Relaxed structures from a DFT study of interstitial Cl in amorphous In-Ga-Zn oxide (In:Ga:Zn = 1:3:6)

They can include metastable forms and reference structures, such as a clean host or a free molecule. Learned potentials proposed many of the starting structures, and made any amorphous part.

A periodic cell (ClGa21In7O84Zn42, charge -1), relaxed in r2SCAN:
155
Lattice="12.3624 0 0 0 12.3624 0 0 0 12.3624" pbc="T T T"
O 9.685 11.207 0.021
Zn 10.461 8.428 0.092
Zn 11.245 3.13 0.231
O 4.28 10.797 0.172
Ga 6.474 3.969 0.429
In 2.91 8.143 0.489
Ga 1.265 0.927 0.828
Ga 5.614 9.611 0.776
O 8.688 8.403 0.899
O 0.217 11.769 0.941
O 7.235 2.416 0.961
O 2.485 3.637 1.031
O 7.267 5.538 0.986
Zn 10.722 0.104 1.175
Zn 3.458 5.294 1.211
Zn 8.543 10.357 1.245
O 6.721 10.956 1.333
O 12.059 5.52 1.45
Zn 10.001 5.568 1.419
Zn 6.694 0.519 1.548
O 2.934 0.743 1.533
O 9.899 3.646 1.49
O 0.231 2.271 1.563
O 11.675 8.747 1.635
O 5.07 4.243 1.687
O 2.135 9.871 1.706
Ga 3.338 11.322 1.675
Ga 0.403 7.188 1.811
O 4.557 8.506 1.79
O 8.694 0.547 1.881
Ga 0.347 10.246 1.937
O 2.322 6.659 2.038
Ga 8.727 2.447 2.103
Zn 3.911 2.47 2.102
Zn 0.919 4.164 2.102
Ga 6.137 5.554 2.627
Zn 8.497 7.932 2.755
O 5.54 1.347 2.939
O 11.066 0.588 3.128
O 6.757 7.212 3.18
O 9.57 6.326 3.268
O 8.828 9.88 3.284
O 4.229 11.122 3.261
Ga 12.302 1.935 3.429
O 7.213 4.357 3.577
Zn 4.162 9.202 3.579
O 0.351 7.223 3.731
O 12.34 10.327 3.784
In 9.139 0.064 3.907
O 0.302 3.702 3.87
O 8.573 2.111 3.971
O 3.617 2.981 4.048
Zn 2.318 6.618 3.965
O 1.313 0.831 4.081
Zn 6.561 2.592 4.056
O 4.825 5.798 4.123
Ga 5.179 12.355 4.215
Zn 10.508 9.641 4.298
Ga 8.357 5.484 4.481
Zn 11.094 6.533 4.569
Zn 7.399 10.026 4.596
O 2.782 8.401 4.729
Zn 0.87 8.89 4.663
O 7 11.988 4.662
O 5.701 9.184 4.816
Ga 5.871 7.258 4.917
Zn 12.248 11.97 4.93
Ga 2.726 1.594 4.993
Ga 3.918 4.471 5.078
O 10.229 11.346 5.297
O 2.369 5.381 5.394
O 10.373 8.166 5.535
O 4.149 0.593 5.62
O 9.473 4.608 5.599
O 7.439 6.565 5.675
Cl 11.302 1.983 5.811
Zn 8.908 2.796 5.805
In 0.681 4.221 5.891
O 6.797 2.373 6.005
O 1.928 2.551 6.344
O 11.785 5.864 6.339
Zn 7.147 0.465 6.503
O 4.854 7.504 6.5
O 7.805 9.525 6.515
Zn 8.614 7.784 6.588
Ga 2.9 8.295 6.612
O 0.861 8.851 6.647
O 0.587 11.892 6.764
O 4.51 4.211 6.902
Zn 9.421 10.606 6.936
In 5.646 9.549 7.06
Zn 10.084 5.208 7.293
O 3.519 9.9 7.269
Ga 6.071 3.284 7.43
In 11.494 7.791 7.419
O 5.954 11.63 7.517
Zn 1.084 1.181 7.623
O 8.661 12.253 7.59
O 9.27 2.474 7.656
Zn 4.357 6.075 7.662
Ga 0.473 10.386 7.721
Zn 4.42 0.412 7.918
O 2.697 7.048 7.946
O 9.632 7.011 8.041
O 10.982 9.892 8.011
Zn 10.275 0.909 8.144
O 0.987 4.259 8.101
Zn 2.763 3.3 8.155
O 7.317 4.369 8.281
O 2.816 1.39 8.518
Zn 1.25 6.064 8.542
O 5.66 2.001 8.658
O 11.999 1.742 8.841
Zn 7.327 11.54 8.928
Ga 8.735 3.409 9.073
O 5.527 9.055 9.127
O 10.172 4.593 9.215
Zn 11.928 3.637 9.318
O 12.225 7.047 9.359
In 3.35 10.018 9.364
O 1.221 10.134 9.35
O 5.043 6.071 9.452
Zn 6.913 5.623 9.625
O 8.471 10.089 9.569
Ga 10.281 10.27 9.804
O 4.109 11.839 9.786
O 10.495 12.112 9.809
Zn 9.915 6.532 10.002
O 3.012 3.864 10.109
Zn 7.238 8.775 10.06
Zn 3.201 1.158 10.415
Ga 6.275 2.036 10.416
O 7.965 6.943 10.395
O 8.161 2.407 10.482
Zn 4.755 7.736 10.513
Zn 0.659 8.562 10.487
O 6.98 0.103 10.645
Zn 12.037 0.834 10.568
Ga 4.332 4.911 10.725
O 3.027 8.594 10.821
O 11.148 9.11 10.839
O 6 4.043 11.008
In 8.983 0.467 11.235
O 0.005 4.04 11.236
O 1.445 1.327 11.375
Zn 5.22 11.986 11.39
O 4.833 1.579 11.511
Zn 1.815 3.358 11.56
Zn 12.21 5.919 11.716
O 6.168 8.498 11.781
O 10.73 1.405 11.959
O 4.017 6.212 11.979
O 10.322 6.433 11.954
O 0.939 7.477 12.229
Zn 7.554 7.13 12.321

A periodic cell (ClGa21In7O84Zn42, charge -1), relaxed in HSE06:
155
Lattice="12.3624 0 0 0 12.3624 0 0 0 12.3624" pbc="T T T"
O 9.66 11.229 0.041
Zn 10.473 8.422 0.091
Zn 11.24 3.118 0.229
O 4.289 10.818 0.169
Ga 6.47 3.967 0.435
In 2.904 8.152 0.485
Ga 1.261 0.924 0.836
Ga 5.607 9.621 0.762
O 8.699 8.395 0.897
O 7.235 2.423 0.975
O 2.476 3.647 1.049
O 7.256 5.536 0.984
O 0.209 11.776 0.957
Zn 10.715 0.113 1.179
Zn 3.453 5.3 1.208
Zn 8.533 10.343 1.253
O 6.717 10.958 1.321
Zn 10.011 5.564 1.425
O 2.925 0.742 1.541
O 9.896 3.646 1.484
O 12.064 5.532 1.456
Zn 6.706 0.517 1.577
O 0.229 2.268 1.568
O 11.699 8.749 1.625
O 5.067 4.25 1.688
O 2.137 9.887 1.689
Ga 3.347 11.326 1.668
Ga 0.416 7.195 1.81
O 4.542 8.53 1.774
O 8.696 0.561 1.912
Ga 0.355 10.25 1.939
O 2.323 6.674 2.035
Zn 3.9 2.478 2.119
Ga 8.724 2.459 2.11
Zn 0.902 4.162 2.112
Ga 6.14 5.547 2.63
Zn 8.484 7.92 2.75
O 5.542 1.351 2.951
O 11.069 0.596 3.139
O 6.74 7.209 3.168
O 9.57 6.325 3.271
O 8.817 9.851 3.287
O 4.233 11.132 3.255
Ga 12.306 1.933 3.435
O 7.218 4.359 3.577
Zn 4.171 9.214 3.576
O 0.354 7.231 3.728
O 12.341 10.323 3.783
In 9.149 0.097 3.921
O 0.292 3.695 3.882
O 8.584 2.127 3.978
Zn 2.316 6.633 3.966
O 1.315 0.841 4.092
Zn 6.571 2.593 4.067
O 3.622 2.979 4.065
O 4.835 5.792 4.133
Ga 5.176 12.36 4.215
Zn 10.499 9.649 4.287
Ga 8.363 5.481 4.477
Zn 11.101 6.542 4.572
Zn 7.396 10.041 4.603
O 2.787 8.406 4.731
Zn 0.873 8.891 4.67
O 7.001 11.999 4.657
O 5.704 9.18 4.816
Ga 5.877 7.257 4.911
Zn 12.252 11.969 4.927
Ga 2.726 1.6 5.003
Ga 3.921 4.474 5.083
O 10.212 11.349 5.282
O 2.364 5.368 5.369
O 10.386 8.175 5.537
O 4.144 0.59 5.613
O 9.469 4.62 5.607
O 7.45 6.574 5.653
Cl 11.302 1.977 5.819
Zn 8.912 2.812 5.818
In 0.688 4.223 5.89
O 6.802 2.373 6.013
O 1.92 2.555 6.346
O 11.796 5.862 6.34
Zn 7.138 0.458 6.505
O 4.869 7.509 6.496
O 7.802 9.52 6.517
Zn 8.62 7.783 6.578
Ga 2.913 8.293 6.606
O 0.859 8.848 6.649
O 0.581 11.883 6.767
O 4.522 4.218 6.897
Zn 9.418 10.606 6.927
In 5.649 9.54 7.06
Zn 10.097 5.218 7.295
O 3.528 9.885 7.277
Ga 6.071 3.283 7.429
In 11.49 7.798 7.413
O 5.952 11.615 7.513
Zn 1.075 1.178 7.619
O 8.662 12.251 7.582
O 9.277 2.47 7.663
Zn 4.377 6.084 7.661
Ga 0.477 10.376 7.718
Zn 4.419 0.404 7.921
O 2.702 7.032 7.912
O 9.639 7.017 8.035
O 10.985 9.895 8.007
Zn 10.277 0.905 8.144
O 0.983 4.263 8.098
Zn 2.745 3.294 8.172
O 7.314 4.356 8.293
O 2.809 1.387 8.515
Zn 1.245 6.073 8.516
O 5.662 1.998 8.65
O 12.001 1.737 8.853
Zn 7.337 11.528 8.915
Ga 8.734 3.401 9.072
O 5.532 9.044 9.116
O 10.165 4.586 9.213
Zn 11.93 3.636 9.321
O 12.232 7.068 9.328
O 1.23 10.126 9.341
In 3.349 10.005 9.359
O 5.034 6.064 9.46
O 8.474 10.075 9.562
Zn 6.893 5.588 9.656
Ga 10.276 10.267 9.79
O 4.093 11.824 9.772
O 10.48 12.108 9.812
Zn 9.895 6.515 9.999
Zn 7.241 8.758 10.049
O 3.008 3.856 10.126
Zn 3.195 1.146 10.409
Ga 6.279 2.025 10.404
O 7.953 6.924 10.394
O 8.157 2.401 10.478
Zn 4.763 7.734 10.52
Zn 0.64 8.566 10.48
O 6.994 0.1 10.629
Zn 12.031 0.829 10.574
Ga 4.324 4.908 10.729
O 3.053 8.61 10.831
O 11.145 9.135 10.844
O 5.992 4.042 11.018
In 8.982 0.458 11.228
O 0.004 4.039 11.242
O 1.445 1.321 11.387
Zn 5.223 11.982 11.357
O 4.84 1.569 11.486
Zn 1.809 3.352 11.576
Zn 12.21 5.916 11.734
O 6.174 8.504 11.781
O 10.327 6.432 11.949
O 10.719 1.401 11.953
O 4.004 6.208 11.975
O 0.949 7.478 12.22
Zn 7.554 7.131 12.322
